Relaxed structures: amorphous La54Y24Al22 oxynitride with 48% N

A learned potential made each cell by melting and quenching, and DFT then relaxed it at 0 K.

A cell of the glass, with its volume free (Al10La23N25O27Y10), relaxed in r2SCAN+rVV10:
95
Lattice="11.7226 0 0 0 11.7226 0 0 0 11.7226" pbc="T T T"
Y 6.308 2.943 0.187
O 8.451 2.398 0.364
Y 7.818 6.083 0.404
N 2.718 6.385 0.539
N 5.882 7.389 0.711
O 7.599 9.956 0.653
N 0.578 1.676 0.946
Y 8.341 0.32 0.967
La 3.797 8.495 1.032
O 6.031 0.919 1.135
O 10.372 11.249 1.444
Al 11.344 4.827 1.637
O 7.032 4.331 1.75
Al 6.786 8.722 1.7
La 10.188 8.959 1.868
La 2.615 2.437 2.02
N 11.223 6.677 1.988
Al 2.595 5.602 2.181
N 8.141 7.562 2.304
O 1.226 4.454 2.41
O 10.353 3.842 2.745
N 5.379 9.411 2.83
La 11.052 1.162 2.895
O 8.475 0.865 3.113
La 6.082 6.067 3.107
Y 8.25 3.211 3.216
N 3.908 4.56 3.172
La 5.902 0.037 3.424
Al 0.607 7.272 3.438
N 2.448 7.008 3.479
N 0.09 9.03 3.592
N 3.967 1.172 3.874
O 1.176 2.088 3.953
La 9.343 6.746 4.17
Y 3.888 8.704 4.416
N 7.788 5.031 4.543
Al 3.426 5.816 4.51
Y 0.076 3.9 4.561
O 11.705 6.114 4.737
O 6.782 2.129 4.982
La 4.607 3.029 5.005
N 4.852 6.877 5.043
O 10.009 2.561 5.071
La 2.119 0.142 5.214
Al 11.169 9.621 5.188
La 8.928 0.238 5.42
N 9.342 8.908 5.473
N 11.328 11.455 5.513
O 3.004 4.916 5.975
O 3.289 9.972 6.036
O 6.908 11.016 6.138
La 8.46 3.84 6.49
O 0.114 8.451 6.579
O 2.044 1.631 6.921
La 1.158 6.221 6.882
Al 10.097 8.071 6.937
O 11.586 4.105 6.964
La 5.168 5.92 7.089
La 11.408 1.729 7.249
Y 7.594 9.232 7.161
O 9.722 6.403 7.391
O 8.848 1.517 7.549
O 6.066 3.664 7.486
La 6.267 1.11 7.591
O 7.071 7.084 7.809
N 9.681 9.235 8.294
La 3.462 9.794 8.447
O 3.953 7.167 8.513
N 4.467 0.115 8.747
Al 8.455 6.324 8.726
N 8.547 4.41 8.947
La 0.177 9.144 8.878
N 0.603 6.523 9.102
La 2.639 1.508 9.169
Al 6.71 3.86 9.206
Y 10.943 4.692 9.206
O 6.89 9.803 9.216
O 1.459 11.093 9.272
N 11.512 2.282 9.673
N 6.7 2.057 9.801
Y 8.968 2.073 9.901
La 5.837 7.677 10.059
N 8.411 7.184 10.349
Y 8.835 9.421 10.33
La 3.43 5.172 10.448
N 5.845 4.898 10.457
O 9.247 0 10.626
N 4.25 9.478 10.734
La 5.695 11.293 10.729
N 2.591 3.08 11.052
O 11.064 9.19 11.143
La 11.577 0.027 11.16
Al 0.665 2.997 11.279
N 11.457 4.622 11.518
La 0.486 6.927 11.476

A cell of the glass, with its volume free (Al9La23N25O27Y11), relaxed in r2SCAN+rVV10:
95
Lattice="11.5666 0 0 0 11.5666 0 0 0 11.5666" pbc="T T T"
N 7.705 4.334 0.052
O 0.234 10.671 0.088
La 2.486 4.93 0.154
La 0.703 1.374 0.252
N 9.969 1.91 0.472
Y 7.169 2.245 0.708
O 7.367 6.997 0.881
Y 10.099 4.299 1.007
La 3.848 7.735 1.229
O 2.871 9.885 1.183
O 2.946 2.514 1.489
N 0.674 4.549 1.618
O 11.373 7.807 1.622
O 5.786 9.375 1.75
N 4.465 4.945 1.949
Y 4.494 11.142 1.889
La 9.17 8.132 1.961
N 5.419 1.65 2.221
Y 6.8 5.312 2.2
La 0.812 9.927 2.244
Al 4.299 3.131 2.535
O 10.013 10.316 2.583
N 0.595 0.839 2.897
N 7.773 3.002 2.911
N 9.208 5.675 2.928
La 9.766 1.041 2.986
Y 1.264 3.027 3.164
Y 0.484 6.303 3.207
N 2.562 7.417 3.176
Al 6.564 1.833 3.605
O 10.583 3.211 3.688
Al 9.019 4.036 3.75
Y 3.802 5.656 4.047
La 6.12 8.889 4.096
N 4.179 10.387 4.119
O 8.372 8.745 4.174
N 3.857 3.214 4.327
N 6.072 6.361 4.326
O 11.067 7.647 4.703
Y 2.71 8.889 4.819
Al 0.553 0.556 4.857
Y 10.237 9.745 4.904
N 1.44 4.803 4.973
O 0.991 10.346 4.997
N 6.567 1.092 5.236
La 8.753 6.664 5.334
La 4.113 0.738 5.449
N 10.312 0.471 5.486
O 8.685 4.214 5.481
Al 2.551 3.43 5.616
N 1.501 1.876 5.746
La 10.957 3.646 6.114
Al 5.644 6.704 6.151
N 3.938 7.579 6.191
La 6.475 3.507 6.266
O 6.825 8.01 6.567
La 8.249 0.262 6.953
La 0.277 7.552 7.015
N 10.102 9.257 7.042
O 3.271 3.591 7.218
N 5.605 5.35 7.351
N 10.079 6.2 7.469
O 4.318 11.459 7.643
La 5.045 9.26 7.76
La 3.2 5.83 7.94
Y 11.378 10.914 7.962
N 7.154 2.316 8.247
La 1.716 2.333 8.44
La 8.575 8.18 8.449
N 11.155 3.486 8.493
O 7.02 10.218 8.541
O 0.866 9.097 8.827
Al 10.869 5.289 8.941
N 9.725 0.389 8.99
O 0.929 6.066 9.006
O 1.33 0.34 9.346
La 5.803 0.648 9.451
La 9.26 2.612 9.56
La 6.029 4.604 9.657
O 7.188 6.745 9.815
O 3.987 5.48 9.988
O 4.628 9.141 10.005
La 2.461 10.102 10.361
O 2.454 2.807 10.583
N 10.04 5.694 10.623
La 11.522 7.715 10.773
O 5.337 2.597 10.901
N 9.117 8.9 10.924
Al 8.234 6.051 11.067
La 6.725 9.012 11.114
Y 9.514 11.098 11.051
O 7.309 0.137 11.326
O 3.883 0.353 11.268
O 2.18 7.484 11.386
Al 3.784 2.066 11.512

A cell of the glass, with its volume free (Al10La26N27O30Y11), relaxed in r2SCAN+rVV10:
104
Lattice="11.9376 0 0 0 11.9376 0 0 0 11.9376" pbc="T T T"
La 3.29 11.751 0.108
Y 11.588 9.452 0.448
N 5.762 4.505 0.48
O 0.299 7.113 0.536
N 7.184 7.455 0.537
Y 5.836 9.459 0.536
O 5.93 11.708 0.841
N 11.033 0.009 0.853
O 8.276 2.127 0.858
La 9.984 6.262 0.949
La 8.736 11.553 0.891
N 9.494 9.123 1.146
N 10.624 4.082 1.234
O 3.73 9.011 1.343
La 5.966 2.139 1.666
La 0.951 4.14 1.732
Al 8.016 8.366 2.002
N 2.754 0.192 2.33
La 6.437 5.714 2.265
La 1.973 7.757 2.43
O 0.364 9.403 2.639
N 6.709 9.548 2.745
La 9.463 2.747 2.79
La 0.402 11.886 2.793
O 8.059 0.519 3.052
O 0.917 2.459 3.254
N 8.603 7.118 3.268
O 4.662 3.025 3.439
O 2.066 5.579 3.408
La 3.75 10.428 3.475
Al 6.914 11.205 3.535
O 7.592 4.067 3.615
O 5.38 0.098 3.961
La 10.319 8.869 4.008
O 5.081 6.021 4.144
La 2.947 1.722 4.222
N 10.902 0.92 4.411
Al 3.37 6.078 4.619
N 3.096 7.935 4.585
N 10.741 4.002 4.741
Al 11.818 2.499 4.767
La 5.871 8.274 4.845
O 7.65 10.865 5.133
O 1.864 11.236 5.139
La 5.683 3.888 5.246
La 9.052 5.604 5.152
N 11.046 7.17 5.301
Y 8.932 0.857 5.443
La 0.569 5.401 5.637
O 7.141 2.092 6.116
N 3.253 4.965 6.123
N 4.746 9.938 6.121
N 1.079 2.586 6.19
N 10.188 10.03 6.344
Y 11.823 11.756 6.335
La 5.623 0.193 6.372
O 3.903 2.079 6.513
Al 8.355 9.97 6.5
O 7.426 8.465 6.592
La 2.568 9.228 6.554
O 6.84 5.737 6.692
Al 2.634 3.389 6.931
N 10.218 1.159 7.229
Y 11.031 8.017 7.43
Al 7.511 7.065 7.73
O 7.55 11.01 7.725
Y 11.264 3.047 7.852
O 9.266 4.2 7.852
N 11.605 5.475 8.092
La 7.385 3.163 8.243
La 4.473 6.036 8.195
N 9.219 7.211 8.303
O 3.781 8.28 8.348
O 1.082 11.219 8.262
Y 2.734 0.927 8.402
O 4.734 0.184 8.628
La 5.677 9.549 8.589
N 2.4 3.249 8.766
Al 9.83 5.573 8.834
N 0.93 8.19 8.878
La 9.347 11.866 8.922
N 6.442 7.371 9.19
O 5.676 4.381 9.408
Al 0.54 9.878 9.463
N 8.125 1.728 9.885
La 0.904 5.934 9.913
N 11.496 2.454 10.069
N 10.718 10.173 10.11
Al 1.373 2.807 10.237
O 3.301 6.057 10.221
La 6.182 0.531 10.479
O 2.036 1.166 10.536
La 8.779 8.541 10.483
N 9.225 5.374 10.648
La 2.952 8.438 10.623
O 4.607 10.038 10.697
Y 6.88 5.8 10.846
O 7.481 10.378 10.797
Y 0.01 0.285 10.85
Y 4.129 3.942 10.972
N 1.457 10.275 11.095
Y 9.588 3.108 11.229
O 4.64 1.887 11.598
O 1.86 3.896 11.554

A cell of the glass, with its volume free (Al10La24N26O27Y10), relaxed in r2SCAN+rVV10:
97
Lattice="11.6982 0 0 0 11.6982 0 0 0 11.6982" pbc="T T T"
La 1.284 10.827 0.076
O 3.056 9.385 0.199
O 4.949 7.302 0.397
N 8.193 1.836 0.621
La 7.331 7.602 0.631
N 9.733 7.651 0.788
N 1.038 6.597 0.921
Al 11.538 7.98 0.885
O 0.875 2.172 1.028
O 10.889 0.22 1.184
O 10.167 3.987 1.22
La 5.005 10.149 1.161
La 3.39 1.713 1.724
O 7.36 10.609 1.696
La 3.072 7.419 1.837
La 0.658 4.387 1.874
O 0.252 9.296 1.959
N 5.419 3.127 2.104
La 7.877 4.08 2.066
La 9.718 10.161 2.124
Al 0.3 1.121 2.317
O 1.656 0.025 2.548
Y 6.785 1.154 2.555
N 4.896 11.683 2.957
O 7.452 7.534 3.304
O 3.276 9.206 3.273
N 3.872 5.748 3.371
Al 4.418 3.902 3.529
O 9.001 0.132 3.816
N 11.413 2.014 3.789
N 2.793 2.962 3.767
O 11.511 5.433 3.848
La 0.935 9.719 4.129
Al 4.093 10.521 4.079
Y 9.579 6.802 4.173
La 7.389 9.682 4.206
N 8.176 4.587 4.306
N 9.999 9.014 4.465
Al 10.479 0.768 4.7
N 6.859 1.697 4.736
La 5.68 6.322 4.7
La 2.1 5.553 5.061
O 5.309 9.589 5.068
La 10.33 3.878 5.209
N 5.32 4.005 5.237
O 2.977 11.167 5.331
Al 8.119 0.644 5.416
La 1.594 1.667 5.375
Al 7.12 3.467 5.39
O 1.36 7.821 5.453
La 4.741 1.387 5.689
N 11.5 11.321 5.714
O 9.476 1.623 5.924
Al 10.038 10.047 6.085
N 8.247 10.708 6.233
N 9.869 6.08 6.314
N 3.911 6.464 6.483
La 3.472 8.867 6.509
O 11.59 2.826 7.09
Y 11.511 7.369 7.153
N 7.594 3.413 7.277
N 3.083 2.544 7.505
O 1.295 5.535 7.537
La 4.766 4.282 7.616
N 10.671 9.425 7.743
N 5.588 0.723 7.762
Al 2.767 6.465 7.956
Y 9.828 1.862 8.144
Y 8.964 5.302 8.102
La 6.828 10.453 8.114
La 0.75 10.885 8.145
O 5.051 9.093 8.161
Al 6.714 2.063 8.292
N 2.144 8.174 8.445
La 1.299 3.38 8.862
O 7.953 1.116 9.262
N 10.382 6.64 9.307
N 3.464 5.714 9.515
O 11.211 0.959 9.604
Y 4.073 1.259 9.584
N 5.711 3.071 9.592
O 9.602 3.564 9.649
O 2.35 11.486 9.734
La 9.754 8.823 9.89
La 4.089 8.3 10.002
La 1.051 6.567 10.25
N 7.475 9.476 10.525
Y 7.662 3.226 10.636
O 0.305 4.349 10.863
O 0.147 8.937 11.007
O 3.275 2.679 11.146
Y 7.431 11.668 11.226
La 4.627 4.5 11.265
Y 9.948 5.531 11.319
O 5.243 0.166 11.39
Y 10.615 2.166 11.569
N 7.666 5.3 11.591

A cell of the glass, with its volume free (Al10La25N27O30Y12), relaxed in r2SCAN+rVV10:
104
Lattice="11.9496 0 0 0 11.9496 0 0 0 11.9496" pbc="T T T"
Al 9.161 8.013 0.181
O 4.254 7.657 0.346
La 10.541 11.555 0.264
N 4.72 4.607 0.386
La 11.574 6.044 0.375
N 6.264 10.927 0.403
N 10.676 3.779 0.62
La 1.647 9.128 0.743
Al 7.251 9.482 0.822
O 5.465 1.989 0.932
N 9.106 9.739 1.043
La 4.165 11.685 1.118
O 8.722 1.296 1.18
La 0.744 2.752 1.206
O 7.335 4.599 1.438
Y 2.997 5.611 1.371
Al 5.824 3.652 1.553
O 9.377 6.95 1.611
O 11.918 10.657 1.896
Al 4.62 8.283 2.02
O 2.29 1.034 2.067
N 0.689 7.512 2.081
O 6.418 8.447 2.063
La 9.224 3.327 2.479
N 3.572 9.722 2.482
La 10.578 8.836 2.868
O 4.301 6.816 3.011
La 7.875 11.887 3.121
N 2.656 4.232 3.153
La 7.54 6.553 3.154
O 5.62 3.586 3.335
La 3.716 2.06 3.604
La 0.719 11.882 3.639
O 5.584 0.476 3.689
N 11.543 2.614 3.725
N 8.447 1.754 4.249
La 1.822 7.765 4.248
O 8.814 4.885 4.478
Y 4.407 5.147 4.476
N 8.98 7.822 4.522
O 0.316 9.621 4.529
Y 1.069 4.044 4.691
La 4.481 10.548 4.71
O 9.132 10.56 4.712
O 2.627 0.314 5.081
Al 8.115 9.23 5.218
Y 6.482 2.18 5.334
N 0.463 6.023 5.315
O 6.357 5.877 5.446
Y 10.232 2.103 5.496
Y 10.258 6.302 5.473
O 3.502 8.693 5.673
O 11.492 0.36 5.777
O 4.388 3.187 5.82
N 6.484 9.41 5.927
Al 7.792 4.987 5.985
N 3.224 5.785 6.454
La 11.14 10.059 6.535
O 1.728 3.193 6.689
N 6.368 0.564 6.833
Y 1.393 0.877 6.843
Al 1.394 6.332 6.93
N 7.568 3.418 6.97
La 5.18 7.397 7.013
O 0.886 8.102 7.038
Al 3.358 3.994 7.075
N 9.051 5.722 7.172
Al 6.186 10.714 7.218
O 4.355 10.771 7.39
Y 2.569 9.496 7.489
Al 9.143 4.042 7.938
N 10.463 2.778 7.966
N 0.94 10.929 7.986
La 8.115 1.073 8.236
O 9.779 9.083 8.304
La 4.495 0.858 8.609
N 1.035 5.787 8.656
O 2.13 1.52 8.847
N 3.921 3.768 8.849
Y 6.211 4.077 8.8
La 0.715 3.53 8.939
O 3.636 8.236 8.874
N 6.747 10.541 8.948
La 8.502 6.902 9.118
N 6.067 6.296 9.232
La 0.003 8.217 9.466
O 8.463 4.316 9.598
O 6.358 1.966 9.748
La 3.035 6.147 9.848
Y 8.599 10.061 9.93
Y 1.345 11.816 10.062
La 5.106 9.548 10.33
N 8.971 0.288 10.376
N 3.563 11.499 10.693
La 9.845 2.671 10.794
N 10.222 7.344 10.802
O 0.168 10.163 10.994
La 3.677 2.917 11.13
O 0.048 1.425 11.175
O 1.416 7.39 11.155
N 7.49 8.351 11.268
Y 7.09 0.863 11.636
N 1.873 4.317 11.719
La 6.267 6.274 11.701

A cell of the glass, with its volume free (Al10La23N25O27Y10), relaxed in r2SCAN+rVV10:
95
Lattice="11.5971 0 0 0 11.5971 0 0 0 11.5971" pbc="T T T"
O 2.496 8.185 0.061
Y 11.013 11.004 0.178
O 4.518 1.969 0.607
O 7.008 3.742 0.56
N 1.606 2.981 0.888
O 1.473 11.071 0.978
N 3.503 5.167 1.287
Y 4.628 7.121 1.337
N 10.644 1.333 1.431
N 5.246 9.447 1.53
La 5.794 0.189 1.757
La 8.497 2.53 1.874
N 6.764 6.504 1.858
Y 2.708 9.479 1.95
Al 2.179 4.247 2.189
N 9.757 10.182 2.165
La 5.309 3.843 2.277
La 7.781 8.78 2.288
La 1.471 1.363 2.533
O 0.723 8.655 2.472
Al 10.164 0.269 2.876
O 0.863 5.187 2.938
Al 11.089 9.596 3.245
N 6.394 2.01 3.287
N 8.624 4.299 3.347
Al 7.507 5.806 3.415
N 3.433 7.644 3.428
O 3.267 11.163 3.421
N 2.988 3.291 3.665
O 0.033 11.23 3.771
O 9.074 1.08 3.978
O 6.748 10.487 3.994
La 1.132 7.142 4.129
La 10.739 4.243 4.369
N 8.152 7.301 4.387
N 6.06 5.105 4.473
La 5.026 8.928 4.507
La 4.977 0.835 4.705
La 3.871 5.595 4.834
O 10.893 8.755 4.799
Y 7.51 3.102 5.094
Al 2.316 2.825 5.321
N 0.603 2.157 5.417
Al 9.683 7.507 5.393
La 8.308 11.145 5.544
La 1.798 11.235 5.537
N 10.868 6.117 5.848
O 9.439 3.095 6.105
N 3.278 1.437 6.228
Y 6.99 6.335 6.228
N 3.736 9.788 6.325
O 2.55 4.202 6.54
O 1.888 7.329 6.49
N 6.657 0.821 6.574
Al 10.831 2.201 6.643
N 4.917 7.009 6.597
O 9.232 8.411 6.908
Al 3.433 8.081 7.038
N 7.002 4.234 7.061
La 0.015 8.627 7.407
O 10.323 0.733 7.509
La 4.919 3.348 7.472
Y 0.879 5.402 7.684
O 0.992 10.781 7.672
O 11.344 3.424 7.906
La 4.842 11.195 7.933
La 1.848 2.132 8.192
La 8.971 4.329 8.237
O 3.244 7.788 8.771
O 7.079 9.904 8.848
Al 11.371 11.475 8.758
Y 5.336 6.455 8.921
O 7.613 6.5 8.893
O 11.283 7.049 8.961
Y 8.755 8.456 9.137
La 8.361 0.339 9.152
N 3.966 1.575 9.187
N 4.942 4.426 9.552
N 10.198 10.303 9.572
O 8.545 2.624 9.704
N 1.392 4.759 9.876
N 0.624 0.936 10.015
O 4.11 10.167 10.093
Al 3.539 8.508 10.313
La 6.148 2.433 10.492
O 5.07 7.629 10.742
Y 6.25 9.621 10.934
La 2.947 0.496 11.008
Y 3.187 4.036 11
La 11.322 2.997 11.085
La 0.534 6.498 11.073
N 6.965 0.199 11.309
O 8.063 8.303 11.305
O 10.15 5.195 11.375
La 7.907 5.863 11.489
